Relaxed structures: RbTaSBr4

One point defect at a time was put into RbTaSBr4: Br-on-S antisite; Br vacancy (3-fold site); Br vacancy (2-fold site). The perfect cell has 28 atoms. Its lattice was held, and the atoms relaxed.

A neutral Br-on-S antisite in RbTaSBr4 (C2), 28-atom cell, spin-polarized, relaxed in r2SCAN+D3(BJ):
28
Lattice="-2.1386 5.2148 7.0162 -2.1386 -5.2148 7.0162 12.0438 0 -0.6623" pbc="T T T"
Br 3.731 -0.093 0.998
Br 7.087 -0.068 1.968
Ta 4.953 -0.536 3.177
S -1.069 -0.016 3.508
Ta -1.069 2.145 3.508
Br 8.863 -2.595 4.14
Br 8.845 2.604 4.122
Br 2.818 -0.068 4.386
Br 6.174 -0.093 5.356
Br 0.193 2.634 5.646
Br 0.199 -2.6 5.651
Rb 9.858 5.189 6.345
Rb 3.895 2.578 6.574
Rb 3.871 -2.636 6.796
Rb -2.092 -0.026 7.025
Br 7.574 -2.581 7.724
Br 7.567 2.614 7.719
Br 1.573 -0.004 7.944
Br 5.003 0.09 8.964
Br -1.079 -2.611 9.248
Br -1.096 2.62 9.23
Br 2.814 -2.517 10.193
Ta 2.814 0.076 10.193
S 2.814 2.478 10.193
S -3.208 -0.015 10.524
Ta -3.208 2.144 10.524
Br 0.625 0.09 11.422
Br 4.055 -0.004 12.442

A neutral Br-on-S antisite in RbTaSBr4 (C2), 28-atom cell, spin-polarized, relaxed in rVV10:
28
Lattice="-2.138 5.2412 7.0161 -2.138 -5.2412 7.0161 11.9764 0 -0.6816" pbc="T T T"
Br 3.681 -0.073 0.95
Br 7.089 -0.057 1.943
Ta 4.919 -0.503 3.167
S -1.069 -0.033 3.508
Ta -1.069 2.156 3.508
Br 8.765 -2.611 4.139
Br 8.747 2.618 4.12
Br 2.749 -0.057 4.392
Br 6.157 -0.073 5.385
Br 0.215 -2.609 5.682
Br 0.207 2.65 5.678
Rb 9.81 5.209 6.328
Rb 3.864 2.585 6.58
Rb 3.836 -2.656 6.771
Rb -2.11 -0.033 7.023
Br 7.493 -2.591 7.673
Br 7.485 2.632 7.668
Br 1.523 0.001 7.909
Br 4.999 0.06 8.939
Br -1.047 -2.624 9.231
Br -1.065 2.63 9.211
Br 2.781 -2.551 10.183
Ta 2.781 0.094 10.183
S 2.781 2.498 10.183
S -3.207 -0.032 10.524
Ta -3.207 2.155 10.524
Br 0.563 0.06 11.428
Br 4.039 0.001 12.458

A neutral Br vacancy (3-fold site) in RbTaSBr4 (C2), 28-atom cell, spin-polarized, relaxed in r2SCAN+D3(BJ):
27
Lattice="-2.1386 5.2148 7.0162 -2.1386 -5.2148 7.0162 12.0438 0 -0.6623" pbc="T T T"
Br 4.134 0.134 0.909
S 5.177 -2.413 3.115
S 4.931 2.479 3.2
Ta 4.756 -0.268 3.309
Ta -1.079 2.138 3.541
S -1.005 -0.018 3.625
Br 8.812 -2.568 4.126
Br 8.822 2.576 4.121
Br 2.63 0.001 4.536
Br 6.251 0.142 5.306
Br 0.157 -2.714 5.665
Br 0.163 2.748 5.667
Rb 9.832 5.19 6.33
Rb 4.037 -2.597 6.557
Rb 3.871 2.534 6.739
Rb -2.142 -0.033 7.04
Br 7.546 -2.724 7.727
Br 7.515 2.763 7.747
Br 1.582 -0.037 8.03
Br 4.959 -0.107 8.933
Br -1.11 -2.608 9.248
Br -1.125 2.616 9.242
S 8.723 -0.006 9.771
Ta 8.788 2.153 9.86
Ta 2.814 -0.559 10.178
Br 0.688 0.002 11.395
Br 4.025 -0.039 12.353

A neutral Br vacancy (3-fold site) in RbTaSBr4 (C2), 28-atom cell, spin-polarized, relaxed in rVV10:
27
Lattice="-2.138 5.2412 7.0161 -2.138 -5.2412 7.0161 11.9764 0 -0.6816" pbc="T T T"
Br 4.144 0.125 0.874
S 5.102 -2.441 3.128
S 4.918 2.483 3.178
Ta 4.7 -0.276 3.315
Ta -1.074 2.151 3.539
S -1.018 -0.036 3.621
Br 8.709 -2.578 4.122
Br 8.73 2.593 4.123
Br 2.554 -0.061 4.528
Br 6.229 0.143 5.308
Br 0.173 -2.729 5.701
Br 0.195 2.765 5.699
Rb 4.018 -2.61 6.601
Rb 3.847 2.549 6.715
Rb -2.1 -0.045 7.047
Br 7.473 -2.716 7.67
Br 7.425 2.775 7.689
Br 1.541 -0.004 7.979
Br 4.953 -0.068 8.92
Br -1.064 -2.645 9.225
Br -1.097 2.64 9.21
S 8.669 -0.024 9.747
Ta 8.72 2.165 9.836
Ta 2.774 -0.546 10.167
Br 0.612 0.018 11.379
Br 3.975 -0.014 12.386
Rb 7.622 -0.027 13.316

A neutral Br vacancy (2-fold site) in RbTaSBr4 (C2), 28-atom cell, spin-polarized, relaxed in r2SCAN+D3(BJ):
27
Lattice="-2.1386 5.2148 7.0162 -2.1386 -5.2148 7.0162 12.0438 0 -0.6623" pbc="T T T"
Br 3.569 0.028 0.837
Br 7.058 0.112 2.012
S 10.826 -0.016 2.658
Ta 10.943 2.137 2.771
Ta 4.769 -0.298 2.999
S 4.924 2.487 3.161
S 5.072 -2.437 3.39
Br 8.844 -2.612 4.061
Br 8.845 2.629 4.076
Br 3.069 0.145 4.768
Br 0.19 -2.432 5.602
Br 0.172 2.461 5.596
Rb 3.866 -2.705 6.664
Rb 3.923 2.688 6.919
Rb -2.033 -0.025 7.016
Br 7.585 2.422 7.646
Br 7.578 -2.425 7.652
Br 1.545 0.027 8.11
Br 4.917 -0.048 8.93
Br -1.084 -2.657 9.214
Br -1.08 2.677 9.227
Ta 2.811 -0.554 10.225
Ta -3.191 2.149 10.502
S -3.082 -0.006 10.607
Br 0.694 -0.054 11.487
Br 4.077 -0.109 12.383
Rb 7.692 -0.032 13.305

A neutral Br vacancy (2-fold site) in RbTaSBr4 (C2), 28-atom cell, spin-polarized, relaxed in rVV10:
27
Lattice="-2.138 5.2412 7.0161 -2.138 -5.2412 7.0161 11.9764 0 -0.6816" pbc="T T T"
Br 3.529 -0.021 0.784
Br 7.052 0.111 2.026
S 10.744 -0.033 2.621
Ta 10.877 2.149 2.749
Ta 4.718 -0.295 2.966
S 4.914 2.484 3.188
S 5.002 -2.457 3.335
Br 8.744 -2.617 4.067
Br 8.752 2.638 4.086
Br 3.042 0.141 4.79
Br 0.213 -2.43 5.639
Br 0.201 2.455 5.622
Rb 3.849 -2.714 6.674
Rb 3.948 2.7 6.885
Rb -2.051 -0.027 7.017
Br 7.49 -2.412 7.601
Br 7.502 2.416 7.589
Br 1.507 0.031 8.073
Br 4.915 -0.032 8.913
Br -1.051 -2.681 9.183
Br -1.05 2.697 9.207
Ta 2.778 -0.547 10.222
Ta -3.188 2.162 10.507
S -3.072 -0.022 10.626
Br 0.624 -0.035 11.485
Br 4.041 -0.055 12.417
Rb 7.588 -0.034 13.28
